Relaxed structures from a DFT study of one H2 molecule in amorphous Si4O5N2

They can include metastable forms, forms that only their symmetry keeps from distorting, and reference structures, such as a clean host or a free molecule. Many lattices were held, and may come from another functional. Learned potentials proposed many of the starting structures, and made any amorphous part.

A cell of the film with one added H2 (2 H, 20 N, 50 O and 40 Si atoms), relaxed in r2SCAN+rVV10:
112
Lattice="11.6314 -0.2561 0.1706 -0.2457 10.8403 -0.216 0.1691 -0.2202 11.2723" pbc="T T T"
Si 8.255 3.304 0.138
O 3.53 6.327 0.11
O 6.792 9.884 0.186
N 11.211 9.083 0.463
N 8.325 8.075 0.645
O 10.788 0.762 0.949
O 5.251 1.006 0.854
O 7.897 4.725 0.872
O 2.016 8.194 0.851
O 5.382 4.927 1.018
N 2.615 1.875 1.255
O 8.931 2.411 1.318
Si 9.831 8.471 1.327
Si 3.004 7.068 1.462
Si 0.61 8.675 1.504
Si 7.586 9.444 1.57
O 0.091 3.074 1.828
Si 4.084 1.348 1.935
Si 6.719 4.999 1.925
Si 10.354 1.905 1.973
N 10.854 7.418 2.216
Si 1.542 2.591 2.431
O 4.267 7.55 2.396
N 9.071 9.702 2.356
O 2.064 6.271 2.492
O 6.674 6.455 2.624
O 6.433 9.687 2.666
O 4.524 2.608 2.841
N 1.062 9.544 2.867
O 3.762 0.105 2.969
O 6.777 3.889 3.094
O 2.036 3.877 3.301
Si 5.338 6.911 3.437
N 1.403 1.363 3.616
N 10.176 1.367 3.582
Si 1.438 5.322 3.634
Si 2.334 -0.088 3.732
O 6.612 1.364 3.657
O 11.443 5.164 3.666
Si 10.668 6.6 3.698
Si 5.833 2.762 3.752
Si 9.604 -0.235 3.993
Si 6.717 -0.157 4.152
O 4.677 5.614 4.206
O 9.124 6.352 4.179
Si 0.329 9.396 4.437
Si 11.55 1.111 4.635
O 5.913 7.871 4.596
N 10.736 10.316 4.776
N 7.955 10.557 4.778
N 11.514 7.537 4.897
O 5.234 10.316 4.894
O 1.716 5.848 5.173
N 1.804 10.097 5.153
N 5.404 3.196 5.357
Si 5.378 4.939 5.524
O 6.872 5.551 5.53
Si 8.453 5.799 5.56
O 0.123 2.326 5.743
Si 5.291 8.889 5.665
O 9.109 4.358 5.871
Si 0.77 6.951 5.929
O 3.804 8.435 5.965
O 9.093 1.868 6.389
Si 8.193 0.548 6.502
Si 2.515 9.266 6.481
O 6.727 1.191 6.708
Si 5.407 2.116 6.714
O 8.778 6.809 6.787
O 1.509 8.053 6.844
O 4.622 5.376 6.887
O 6.135 9.01 7.017
O 4.237 1.03 7.065
Si 9.062 3.322 7.095
O 11.307 6.078 7.107
Si 11.545 1.995 7.518
N 8.317 10.461 7.693
O 11.147 0.426 7.832
Si 10.055 6.888 7.788
O 2.939 9.94 7.925
N 10.479 3.265 7.996
O 10.315 8.494 7.982
O 1.307 2.66 8.076
N 5.327 3.081 8.088
O 7.869 3.728 8.146
Si 9.933 10.09 8.23
Si 4.5 4.572 8.298
Si 6.864 9.71 8.288
Si 4.25 0.271 8.542
O 2.947 4.632 8.705
Si 6.583 3.528 9.149
O 9.826 5.867 9.069
N 5.894 -0.091 9.212
Si 1.652 3.8 9.191
H 1.332 7.738 9.159
O 7.415 8.469 9.205
Si 10.484 4.365 9.318
O 0.417 4.788 9.536
N 5.601 4.946 9.58
H 1.145 7.344 9.762
O 10.149 10.261 9.821
N 3.962 1.199 9.974
O 9.609 3.573 10.431
O 1.374 0.366 10.483
Si 5.678 1.084 10.533
N 6.97 2.438 10.478
O 1.95 2.997 10.539
Si 2.504 1.509 10.843
Si 7.263 8.165 10.776
Si 11.318 10.364 10.946
Si 5.243 5.721 11.046
O 6.08 7.112 11.057

A cell of the film with one added H2 (2 H, 20 N, 50 O and 40 Si atoms), relaxed in r2SCAN+rVV10:
112
Lattice="11.6314 -0.2561 0.1706 -0.2457 10.8403 -0.216 0.1691 -0.2202 11.2723" pbc="T T T"
Si 8.26 3.308 0.135
O 3.53 6.323 0.11
O 6.789 9.878 0.194
N 11.219 9.077 0.448
N 8.33 8.071 0.642
O 2.024 8.202 0.84
O 5.253 1.019 0.861
O 7.904 4.732 0.865
O 10.798 0.755 0.965
O 5.387 4.923 1.016
N 2.621 1.889 1.262
O 8.936 2.41 1.311
Si 9.838 8.471 1.319
Si 3.004 7.071 1.457
Si 0.617 8.678 1.498
Si 7.59 9.435 1.573
O 0.088 3.08 1.829
Si 4.089 1.36 1.945
Si 6.726 4.999 1.921
Si 10.355 1.906 1.975
N 10.861 7.423 2.214
Si 1.54 2.6 2.432
O 4.266 7.541 2.397
N 9.077 9.703 2.351
O 2.051 6.287 2.486
O 6.675 6.452 2.628
O 6.441 9.661 2.676
O 4.532 2.61 2.865
N 1.063 9.553 2.863
O 3.761 0.113 2.973
O 6.798 3.88 3.08
O 2.034 3.894 3.29
Si 5.335 6.901 3.441
O 6.623 1.346 3.637
N 1.402 1.374 3.62
N 10.172 1.371 3.583
Si 1.435 5.338 3.633
Si 2.334 -0.08 3.735
O 11.44 5.171 3.67
Si 10.671 6.609 3.697
Si 5.863 2.753 3.751
Si 9.605 -0.235 3.99
Si 6.721 -0.17 4.152
O 4.683 5.594 4.204
O 9.126 6.363 4.175
Si 0.33 9.402 4.434
Si 11.546 1.116 4.638
O 5.892 7.863 4.605
N 10.737 10.32 4.773
N 7.959 10.551 4.779
N 11.514 7.546 4.899
O 5.235 10.312 4.892
O 1.718 5.869 5.17
N 1.802 10.099 5.156
N 5.47 3.19 5.36
H 2.829 3.24 5.531
Si 5.397 4.93 5.523
O 6.879 5.567 5.523
Si 8.458 5.809 5.557
Si 5.281 8.889 5.671
O 0.105 2.325 5.751
O 9.112 4.367 5.87
Si 0.77 6.963 5.935
O 3.794 8.444 5.985
H 2.594 3.062 6.213
O 9.083 1.873 6.389
Si 8.198 0.543 6.504
Si 2.503 9.274 6.498
O 6.728 1.169 6.72
Si 5.419 2.109 6.715
O 8.779 6.822 6.783
O 4.634 5.366 6.882
O 1.497 8.061 6.867
O 6.131 9.013 7.021
O 4.246 1.024 7.066
Si 9.057 3.329 7.092
O 11.303 6.082 7.105
Si 11.529 1.993 7.525
N 8.317 10.458 7.698
O 11.14 0.424 7.834
Si 10.052 6.892 7.788
O 2.925 9.957 7.937
N 10.471 3.27 7.997
O 10.316 8.495 7.997
O 1.285 2.652 8.099
N 5.33 3.073 8.089
O 7.866 3.738 8.144
Si 9.93 10.09 8.24
Si 4.499 4.563 8.292
Si 6.859 9.713 8.291
Si 4.249 0.277 8.548
O 2.945 4.62 8.696
Si 6.583 3.53 9.149
O 9.82 5.872 9.068
N 5.891 -0.089 9.221
Si 1.646 3.804 9.197
O 7.412 8.471 9.208
Si 10.484 4.374 9.316
O 0.419 4.809 9.525
N 5.596 4.943 9.578
O 10.148 10.274 9.829
N 3.963 1.212 9.979
O 9.618 3.578 10.433
O 1.378 0.375 10.492
Si 5.679 1.091 10.538
N 6.975 2.442 10.477
O 1.943 3.007 10.548
Si 7.262 8.162 10.778
Si 2.507 1.521 10.85
Si 11.323 10.368 10.949
Si 5.243 5.716 11.045
O 6.082 7.106 11.058

A cell of the film with one added H2 (2 H, 20 N, 50 O and 40 Si atoms), relaxed in r2SCAN+rVV10:
112
Lattice="11.6314 -0.2561 0.1706 -0.2457 10.8403 -0.216 0.1691 -0.2202 11.2723" pbc="T T T"
Si 8.247 3.267 0.147
O 3.518 6.285 0.121
O 6.776 9.836 0.207
N 11.209 9.041 0.459
N 8.32 8.033 0.653
O 5.239 0.974 0.869
O 7.888 4.691 0.874
O 2.014 8.166 0.851
O 10.776 0.715 0.976
O 5.372 4.882 1.028
N 2.607 1.841 1.275
O 8.922 2.374 1.327
Si 9.827 8.434 1.33
Si 2.993 7.035 1.467
Si 0.607 8.642 1.508
Si 7.578 9.395 1.585
O 0.078 3.036 1.84
Si 6.712 4.957 1.931
Si 4.077 1.315 1.954
Si 10.342 1.867 1.989
N 10.851 7.386 2.224
Si 1.531 2.559 2.445
O 4.257 7.503 2.406
N 9.065 9.664 2.363
O 2.041 6.255 2.499
O 6.663 6.41 2.638
O 6.429 9.62 2.688
O 4.521 2.568 2.869
N 1.052 9.515 2.874
O 3.752 0.071 2.986
O 6.785 3.838 3.09
O 2.025 3.858 3.292
Si 5.324 6.861 3.451
N 1.395 1.337 3.639
O 6.61 1.305 3.649
N 10.162 1.332 3.598
Si 1.425 5.298 3.638
Si 2.323 -0.119 3.748
O 11.429 5.131 3.676
Si 10.66 6.57 3.705
Si 5.848 2.712 3.759
Si 9.594 -0.274 4.002
Si 6.709 -0.211 4.164
O 4.671 5.555 4.213
O 9.116 6.321 4.185
Si 0.318 9.362 4.444
O 5.882 7.821 4.616
Si 11.536 1.075 4.653
N 10.725 10.28 4.785
N 7.947 10.511 4.791
N 11.503 7.505 4.908
O 5.223 10.27 4.904
O 1.705 5.827 5.179
N 1.79 10.059 5.168
N 5.453 3.149 5.369
Si 5.387 4.888 5.531
O 6.869 5.522 5.53
Si 8.448 5.766 5.566
Si 5.269 8.846 5.682
O 0.101 2.279 5.77
O 9.102 4.324 5.881
Si 0.756 6.922 5.945
H 2.646 2.901 5.967
H 2.684 3.643 5.951
O 3.781 8.401 5.993
O 9.071 1.831 6.402
Si 8.185 0.501 6.516
Si 2.491 9.231 6.507
O 6.715 1.128 6.73
Si 5.407 2.07 6.724
O 8.766 6.777 6.793
O 4.624 5.325 6.891
O 1.485 8.019 6.877
O 6.117 8.968 7.033
O 4.228 0.989 7.073
Si 9.046 3.287 7.104
O 11.29 6.04 7.115
Si 11.518 1.947 7.545
N 8.301 10.416 7.71
O 11.123 0.377 7.844
Si 10.038 6.848 7.8
O 2.914 9.917 7.945
N 10.46 3.227 8.009
O 10.3 8.45 8.01
O 1.265 2.593 8.138
N 5.318 3.032 8.099
O 7.854 3.697 8.155
Si 4.485 4.521 8.301
Si 6.844 9.671 8.302
Si 9.913 10.046 8.252
Si 4.234 0.24 8.556
O 2.928 4.58 8.697
O 9.808 5.828 9.079
N 5.876 -0.129 9.228
Si 6.57 3.489 9.159
Si 1.635 3.762 9.213
O 7.397 8.43 9.22
Si 10.473 4.33 9.328
O 0.408 4.766 9.54
N 5.58 4.901 9.588
O 10.132 10.232 9.841
N 3.949 1.172 9.988
O 9.606 3.534 10.445
O 1.358 0.348 10.5
Si 5.665 1.049 10.546
N 6.962 2.4 10.488
O 1.951 2.982 10.571
Si 7.251 8.121 10.79
Si 2.495 1.486 10.862
Si 11.307 10.332 10.96
Si 5.23 5.676 11.056
O 6.073 7.062 11.07

A cell of the film with one added H2 (2 H, 20 N, 50 O and 40 Si atoms), relaxed in r2SCAN+rVV10:
112
Lattice="11.6314 -0.2561 0.1706 -0.2457 10.8403 -0.216 0.1691 -0.2202 11.2723" pbc="T T T"
Si 8.264 3.307 0.11
O 3.537 6.325 0.125
O 6.813 9.897 0.166
N 11.213 9.054 0.42
N 8.326 8.078 0.638
O 5.27 1.03 0.834
O 2.025 8.194 0.832
O 7.915 4.706 0.884
O 10.835 0.735 0.956
O 5.396 4.92 0.994
N 2.621 1.878 1.216
O 8.96 2.386 1.26
Si 9.836 8.463 1.311
Si 3.014 7.082 1.468
Si 0.613 8.669 1.477
Si 7.601 9.46 1.556
O 0.102 3.072 1.805
Si 4.091 1.354 1.904
Si 10.373 1.893 1.948
Si 6.723 4.988 1.914
N 10.861 7.416 2.2
N 9.088 9.699 2.349
Si 1.556 2.59 2.406
O 4.286 7.571 2.388
O 2.072 6.303 2.514
O 6.686 6.45 2.592
O 6.447 9.727 2.643
O 4.506 2.609 2.83
N 1.054 9.558 2.832
O 3.776 0.098 2.925
O 6.759 3.894 3.097
O 2.039 3.888 3.264
Si 5.367 6.927 3.418
N 1.433 1.367 3.609
N 10.193 1.365 3.56
O 11.436 5.166 3.647
Si 1.432 5.323 3.623
Si 2.356 -0.099 3.7
O 6.59 1.382 3.672
Si 10.671 6.608 3.685
Si 5.806 2.775 3.755
Si 9.623 -0.234 3.987
Si 6.723 -0.141 4.146
O 4.683 5.651 4.202
O 9.121 6.391 4.164
Si 0.354 9.395 4.417
O 6.016 7.886 4.544
Si 11.568 1.119 4.616
N -0.096 7.794 4.709
N 10.764 10.324 4.772
O 5.25 10.3 4.891
N 8.213 -0.254 4.983
N 1.865 10.043 5.112
O 1.695 5.816 5.176
N 5.373 3.221 5.356
Si 5.364 4.964 5.524
O 6.857 5.579 5.541
Si 8.436 5.845 5.543
Si 5.332 8.853 5.625
O 0.104 2.359 5.711
O 9.085 4.398 5.837
O 3.846 8.319 5.807
Si 0.774 6.944 5.922
O 9.069 1.917 6.389
Si 2.609 9.174 6.415
Si 8.182 0.586 6.489
O 6.711 1.22 6.689
Si 5.383 2.137 6.713
O 8.769 6.859 6.766
O 1.56 8.018 6.834
O 4.6 5.396 6.884
O 6.122 8.983 7.011
O 4.236 1.027 7.064
Si 9.026 3.382 7.074
O 11.292 6.119 7.106
H 1.931 0.684 7.376
Si 11.499 2.096 7.484
N 8.299 10.474 7.666
O 11.044 0.554 7.848
Si 10.044 6.949 7.77
O 3.197 9.754 7.848
O 10.324 8.557 7.942
H 1.612 0.376 7.966
O 1.262 2.823 7.998
N 10.447 3.368 7.962
N 5.297 3.099 8.09
O 7.832 3.78 8.119
Si 9.911 10.147 8.215
Si 4.484 4.601 8.3
Si 6.873 9.694 8.265
Si 4.309 0.215 8.514
O 2.942 4.694 8.743
Si 6.565 3.551 9.137
O 9.812 5.946 9.067
N 5.936 -0.091 9.2
Si 1.63 3.864 9.184
O 7.437 8.463 9.19
Si 10.469 4.44 9.303
O 0.398 4.851 9.557
N 5.599 4.972 9.57
O 10.144 10.278 9.809
N 3.968 1.147 9.944
O 1.383 0.335 10.449
O 9.594 3.619 10.397
Si 5.693 1.084 10.508
N 6.975 2.452 10.451
O 1.926 2.964 10.472
Si 2.508 1.492 10.8
Si 7.271 8.172 10.764
Si 11.324 10.345 10.925
Si 5.247 5.734 11.042
O 6.078 7.13 11.05

A cell of the film with one added H2 (2 H, 20 N, 50 O and 40 Si atoms), relaxed in r2SCAN+rVV10:
112
Lattice="11.6007 0.2662 -0.1371 0.2662 11.3805 0.1104 -0.1371 0.1104 11.2703" pbc="T T T"
O 8.337 3.071 0.312
N 5.748 4.032 0.46
O 10.585 6.417 0.514
Si 4.745 7.851 0.469
Si 4.127 3.383 0.609
O 5.858 6.687 0.599
O 3.049 4.587 0.671
Si 2.241 5.982 0.845
O 3.303 7.198 0.801
O 10.112 9.196 1.016
Si 4.368 10.636 1.107
Si 7.143 3.497 1.337
O 4.813 9.126 1.454
O 5.231 0.179 1.647
N 0.144 0.656 1.576
O 2.948 11.092 1.725
N 9.031 11.582 1.659
O 4.068 2.556 1.995
Si 11.101 5.983 1.968
Si 10.224 0.918 2.194
O 10.739 4.401 2.188
Si 9.412 10.024 2.229
N 6.679 2.217 2.339
N 1.233 5.934 2.29
O 8.029 4.454 2.358
Si 1.492 0.108 2.587
Si 5.164 1.503 2.569
Si 7.894 1.133 2.812
N 9.398 2.132 3.018
Si 9.417 3.854 2.991
O 10.173 6.835 2.974
O 10.659 10.776 3.219
N 8.709 9.096 3.447
O 1.833 1.268 3.64
O 1.468 10.124 3.58
O 2.155 3.853 3.786
Si 1.766 5.418 3.876
O 4.615 1.084 4.015
O 6.246 8.66 4.014
N 7.522 11.5 4.016
Si 9.706 7.883 4.093
Si 7.338 9.915 4.312
Si 11.738 10.121 4.326
O 9.658 4.431 4.489
O 3.046 6.227 4.485
Si 1.883 2.519 4.669
N 11.225 8.553 4.744
N 0.466 5.582 5.05
Si 11.071 4.469 5.277
O 8.928 7.157 5.3
N 0.374 2.724 5.425
O 11.643 11.192 5.515
Si 4.234 1.004 5.552
Si 5.873 8.441 5.597
H 7.742 3.228 5.697
O 4.295 8.208 5.748
H 7.517 2.523 5.795
N 3.114 2.288 5.878
Si 3.313 6.955 5.93
Si 0.359 7.082 5.94
N 6.754 9.841 6.012
O 3.601 11.066 6.052
O 6.592 7.219 6.43
O 1.86 7.556 6.354
O 5.54 0.949 6.522
Si 8.179 7.184 6.752
N 10.748 4.303 6.96
O 3.948 5.955 7.037
Si 0.056 2.596 7.134
Si 11.66 11.245 7.127
N 11.029 7.168 7.234
Si 6.722 11.071 7.165
O 11.052 1.404 7.445
Si 2.913 2.524 7.572
O 8.739 8.459 7.623
Si 3.097 10.94 7.596
N 8.625 5.833 7.68
O 10.742 10.056 7.699
O 1.542 10.584 7.722
O 8.217 11.558 7.676
O 6.241 4.624 7.847
Si 10.33 5.662 7.834
O 1.395 2.947 7.965
Si 4.687 5.018 8.134
Si 10.312 8.538 8.069
O 3.888 3.634 8.169
O 3.908 9.737 8.281
N 3.142 1.022 8.366
Si 7.65 4.841 8.639
N 6.323 10.636 8.857
O 8.525 3.51 9.005
Si 7.887 11.23 9.266
O 10.762 5.575 9.387
Si 4.889 10.011 9.545
O 4.667 5.669 9.638
N 10.665 8.308 9.758
O 7.745 1.22 9.985
O 8.823 10.163 10.03
Si 2.953 1.062 10.081
O 7.263 5.565 10.063
Si 8.729 2.47 10.246
O 4.953 8.561 10.267
Si 11.178 6.782 10.38
O 1.351 1.042 10.475
O 10.295 2.009 10.476
O 11.322 10.865 10.617
O 3.57 2.436 10.709
Si 10.21 9.679 10.702
N 4.083 11.037 10.701
Si 5.822 5.578 10.803
O 1.16 6.372 10.827
Si -0.102 0.725 11.092

A cell of the film with one added H2 (2 H, 20 N, 50 O and 40 Si atoms), relaxed in r2SCAN+rVV10:
112
Lattice="11.6007 0.2662 -0.1371 0.2662 11.3805 0.1104 -0.1371 0.1104 11.2703" pbc="T T T"
O 8.338 3.075 0.312
N 5.746 4.034 0.461
O 10.581 6.406 0.52
Si 4.745 7.853 0.474
Si 4.124 3.386 0.61
O 5.858 6.689 0.602
O 3.047 4.59 0.671
O 3.304 7.199 0.811
Si 2.239 5.985 0.851
O 10.107 9.189 1.02
Si 4.364 10.636 1.111
Si 7.142 3.498 1.337
O 4.814 9.127 1.459
O 5.223 0.183 1.65
N 0.142 0.654 1.581
O 2.943 11.086 1.73
N 9.03 11.577 1.655
O 4.065 2.562 1.998
Si 11.097 5.979 1.976
Si 10.221 0.914 2.195
O 10.738 4.398 2.206
Si 9.407 10.019 2.23
N 6.678 2.215 2.333
N 1.229 5.931 2.295
O 8.027 4.453 2.362
Si 1.489 0.107 2.593
Si 5.161 1.507 2.57
Si 7.889 1.127 2.804
N 9.392 2.126 3.018
Si 9.41 3.848 3.001
O 10.168 6.832 2.979
O 10.654 10.771 3.219
N 8.704 9.093 3.45
O 1.832 1.269 3.643
O 1.463 10.126 3.592
O 2.157 3.853 3.793
Si 1.76 5.416 3.881
O 4.615 1.094 4.017
O 6.242 8.655 4.023
N 7.515 11.494 4.005
Si 9.7 7.88 4.098
Si 7.332 9.913 4.313
Si 11.73 10.121 4.332
H 5.292 4.425 4.504
O 9.642 4.409 4.507
O 3.039 6.228 4.489
Si 1.882 2.518 4.675
N 11.22 8.551 4.748
H 5.882 4.273 4.937
N 0.456 5.578 5.053
Si 11.062 4.463 5.284
O 8.923 7.154 5.304
N 0.373 2.723 5.432
O 11.62 11.194 5.517
Si 4.245 1.014 5.556
Si 5.87 8.445 5.608
O 4.292 8.208 5.756
N 3.111 2.286 5.884
Si 3.31 6.955 5.935
Si 0.354 7.08 5.943
N 6.748 9.85 6.014
O 3.624 11.068 6.056
O 6.59 7.227 6.446
O 1.856 7.553 6.358
O 5.555 0.971 6.52
Si 8.178 7.188 6.76
N 10.748 4.303 6.969
O 3.945 5.954 7.041
Si 0.061 2.598 7.143
Si 11.66 11.246 7.13
N 11.029 7.168 7.24
Si 6.726 11.084 7.164
O 11.061 1.405 7.455
Si 2.915 2.525 7.577
O 8.742 8.466 7.623
Si 3.104 10.941 7.594
N 8.627 5.84 7.69
O 10.75 10.057 7.713
O 1.549 10.584 7.701
O 8.222 11.56 7.68
O 6.246 4.624 7.848
Si 10.332 5.663 7.841
O 1.4 2.954 7.972
Si 4.691 5.017 8.133
Si 10.314 8.539 8.074
O 3.897 3.63 8.171
O 3.907 9.737 8.286
N 3.141 1.022 8.37
Si 7.652 4.845 8.645
N 6.321 10.644 8.857
O 8.527 3.512 9.006
Si 7.887 11.232 9.268
O 10.767 5.573 9.393
Si 4.89 10.013 9.548
O 4.67 5.67 9.638
N 10.659 8.305 9.764
O 7.746 1.222 9.987
O 8.818 10.162 10.035
Si 2.951 1.061 10.084
O 7.263 5.567 10.068
Si 8.73 2.471 10.248
O 4.956 8.564 10.272
Si 11.175 6.781 10.387
O 1.349 1.038 10.478
O 10.295 2.009 10.48
O 11.318 10.863 10.624
O 3.566 2.437 10.712
Si 10.206 9.677 10.707
N 4.082 11.037 10.705
Si 5.821 5.58 10.806
O 1.158 6.381 10.836
Si -0.103 0.723 11.097

A cell of the film with one added H2 (2 H, 20 N, 50 O and 40 Si atoms), relaxed in r2SCAN+rVV10:
112
Lattice="11.6007 0.2662 -0.1371 0.2662 11.3805 0.1104 -0.1371 0.1104 11.2703" pbc="T T T"
O 8.342 3.103 0.295
N 5.748 4.06 0.443
O 10.583 6.433 0.502
Si 4.745 7.878 0.456
Si 4.125 3.411 0.592
O 5.858 6.714 0.586
O 3.049 4.616 0.653
Si 2.24 6.01 0.832
O 3.303 7.225 0.788
O 10.109 9.215 1.003
Si 4.364 10.661 1.094
Si 7.144 3.522 1.317
O 4.813 9.152 1.442
N 8.766 0.222 1.527
O 5.223 0.206 1.634
N 0.143 0.681 1.565
O 2.943 11.111 1.712
O 4.065 2.586 1.978
Si 11.098 6.004 1.958
Si 10.222 0.94 2.179
O 10.736 4.424 2.187
Si 9.41 10.045 2.213
N 6.678 2.239 2.311
O 8.025 4.478 2.346
N 1.231 5.957 2.277
Si 1.49 0.133 2.577
Si 5.162 1.533 2.552
Si 7.89 1.152 2.786
N 9.392 2.152 3.002
Si 9.41 3.874 2.984
O 10.17 6.858 2.962
O 10.656 10.798 3.203
N 8.707 9.12 3.434
O 1.835 1.294 3.628
O 1.465 10.152 3.574
O 2.155 3.878 3.774
Si 1.763 5.441 3.863
O 4.617 1.123 4
O 6.246 8.679 4.008
N 7.514 11.52 3.986
Si 9.703 7.906 4.081
Si 7.334 9.939 4.297
Si 11.732 10.146 4.315
H 5.914 4.6 4.411
O 9.644 4.436 4.489
O 3.041 6.255 4.47
Si 1.884 2.544 4.658
N 11.223 8.576 4.732
H 5.671 4.203 4.994
N 0.459 5.603 5.035
Si 11.065 4.489 5.266
O 8.925 7.181 5.287
N 0.375 2.748 5.415
Si 4.246 1.039 5.539
O 11.624 11.22 5.501
Si 5.872 8.47 5.592
O 4.294 8.233 5.74
N 3.116 2.315 5.866
Si 3.313 6.979 5.916
Si 0.357 7.105 5.926
N 6.75 9.876 5.997
O 3.623 11.094 6.039
O 1.859 7.577 6.342
O 6.592 7.253 6.431
O 5.556 0.996 6.503
Si 8.18 7.213 6.743
N 10.749 4.328 6.951
O 3.95 5.977 7.021
Si 0.062 2.623 7.125
Si 6.728 11.11 7.148
Si 11.662 11.272 7.113
N 11.031 7.194 7.222
O 11.061 1.43 7.439
Si 2.917 2.551 7.56
O 8.744 8.491 7.606
Si 3.106 10.966 7.578
N 8.628 5.865 7.673
O 10.752 10.082 7.695
O 1.55 10.61 7.686
O 8.224 11.587 7.664
O 6.246 4.647 7.834
Si 10.332 5.688 7.823
O 1.401 2.978 7.955
Si 4.691 5.044 8.119
Si 10.316 8.564 8.057
O 3.896 3.657 8.156
O 3.909 9.762 8.269
N 3.143 1.048 8.352
Si 7.653 4.871 8.628
N 6.323 10.671 8.84
O 8.529 3.539 8.99
Si 7.889 11.259 9.252
O 10.767 5.598 9.376
Si 4.892 10.04 9.531
O 4.67 5.698 9.621
N 10.661 8.331 9.747
O 7.748 1.249 9.971
O 8.821 10.188 10.018
Si 2.953 1.087 10.067
O 7.264 5.594 10.051
Si 8.733 2.498 10.231
O 4.96 8.591 10.255
Si 11.176 6.807 10.37
O 1.351 1.065 10.461
O 10.298 2.035 10.463
O 11.32 10.889 10.608
O 3.568 2.463 10.693
Si 10.208 9.703 10.69
N 4.082 11.062 10.688
Si 5.822 5.607 10.789
O 1.158 6.405 10.817
Si -0.102 0.749 11.08

A cell of the film with one added H2 (2 H, 20 N, 50 O and 40 Si atoms), relaxed in r2SCAN+rVV10:
112
Lattice="11.6007 0.2662 -0.1371 0.2662 11.3805 0.1104 -0.1371 0.1104 11.2703" pbc="T T T"
O 8.339 3.083 0.315
N 5.744 4.035 0.461
O 10.567 6.418 0.522
Si 4.713 7.845 0.467
H 7.521 9.239 0.532
Si 4.126 3.377 0.608
O 5.833 6.687 0.604
O 3.037 4.57 0.673
Si 2.224 5.962 0.844
O 3.278 7.179 0.788
O 10.155 9.21 1.022
Si 4.349 10.633 1.108
H 7.208 9.07 1.19
Si 7.138 3.498 1.336
O 4.743 9.112 1.464
N 0.14 0.666 1.579
O 5.224 0.155 1.657
O 2.936 11.114 1.715
N 9.039 11.583 1.655
O 4.066 2.541 1.988
Si 11.088 5.982 1.974
Si 10.224 0.922 2.2
O 10.724 4.402 2.199
Si 9.416 10.024 2.223
N 6.674 2.208 2.324
N 1.221 5.924 2.291
O 8.014 4.452 2.37
Si 1.485 0.115 2.588
Si 5.163 1.49 2.565
Si 7.892 1.129 2.801
N 9.39 2.132 3.022
Si 9.403 3.853 3.003
O 10.168 6.837 2.983
O 10.659 10.785 3.227
N 8.723 9.105 3.457
O 1.829 1.268 3.648
O 1.468 10.126 3.576
O 2.152 3.852 3.789
Si 1.757 5.415 3.878
O 4.617 1.09 4.017
O 6.255 8.665 4.014
N 7.516 11.501 4.005
Si 9.712 7.889 4.103
Si 7.346 9.92 4.316
Si 11.742 10.124 4.328
O 9.642 4.417 4.507
O 3.038 6.227 4.482
Si 1.881 2.519 4.675
N 11.233 8.554 4.749
N 0.458 5.579 5.054
Si 11.062 4.465 5.285
O 8.931 7.164 5.308
N 0.372 2.724 5.432
O 11.654 11.193 5.52
Si 4.24 1.009 5.554
Si 5.875 8.447 5.597
O 4.296 8.207 5.739
N 3.115 2.289 5.88
Si 3.315 6.954 5.926
Si 0.361 7.08 5.945
N 6.755 9.849 6.014
O 3.608 11.068 6.05
O 6.592 7.228 6.435
O 1.863 7.55 6.361
O 5.545 0.957 6.525
Si 8.179 7.191 6.758
N 10.746 4.302 6.969
O 3.955 5.954 7.03
Si 0.06 2.597 7.141
Si 11.671 11.242 7.132
N 11.031 7.167 7.24
Si 6.727 11.079 7.169
O 11.066 1.401 7.454
Si 2.915 2.525 7.573
O 8.742 8.464 7.631
Si 3.106 10.939 7.594
N 8.622 5.84 7.685
O 10.75 10.055 7.703
O 1.553 10.575 7.725
O 8.223 11.565 7.678
O 6.244 4.624 7.848
Si 10.325 5.663 7.838
O 1.4 2.954 7.969
Si 4.689 5.018 8.131
Si 10.316 8.539 8.074
O 3.894 3.633 8.167
O 3.927 9.741 8.273
N 3.143 1.022 8.365
Si 7.648 4.85 8.646
N 6.334 10.639 8.866
O 8.524 3.519 9.01
Si 7.899 11.238 9.268
O 10.741 5.574 9.395
Si 4.895 10.013 9.548
O 4.663 5.67 9.635
N 10.67 8.31 9.763
O 7.748 1.229 9.988
O 8.85 10.18 10.03
Si 2.956 1.064 10.079
O 7.255 5.576 10.068
Si 8.731 2.479 10.25
O 4.943 8.563 10.273
Si 11.162 6.779 10.387
O 1.356 1.062 10.478
O 10.297 2.016 10.477
O 11.348 10.874 10.61
O 3.586 2.434 10.7
Si 10.237 9.689 10.704
N 4.08 11.036 10.701
Si 5.812 5.582 10.806
O 1.141 6.351 10.83
Si -0.096 0.738 11.094
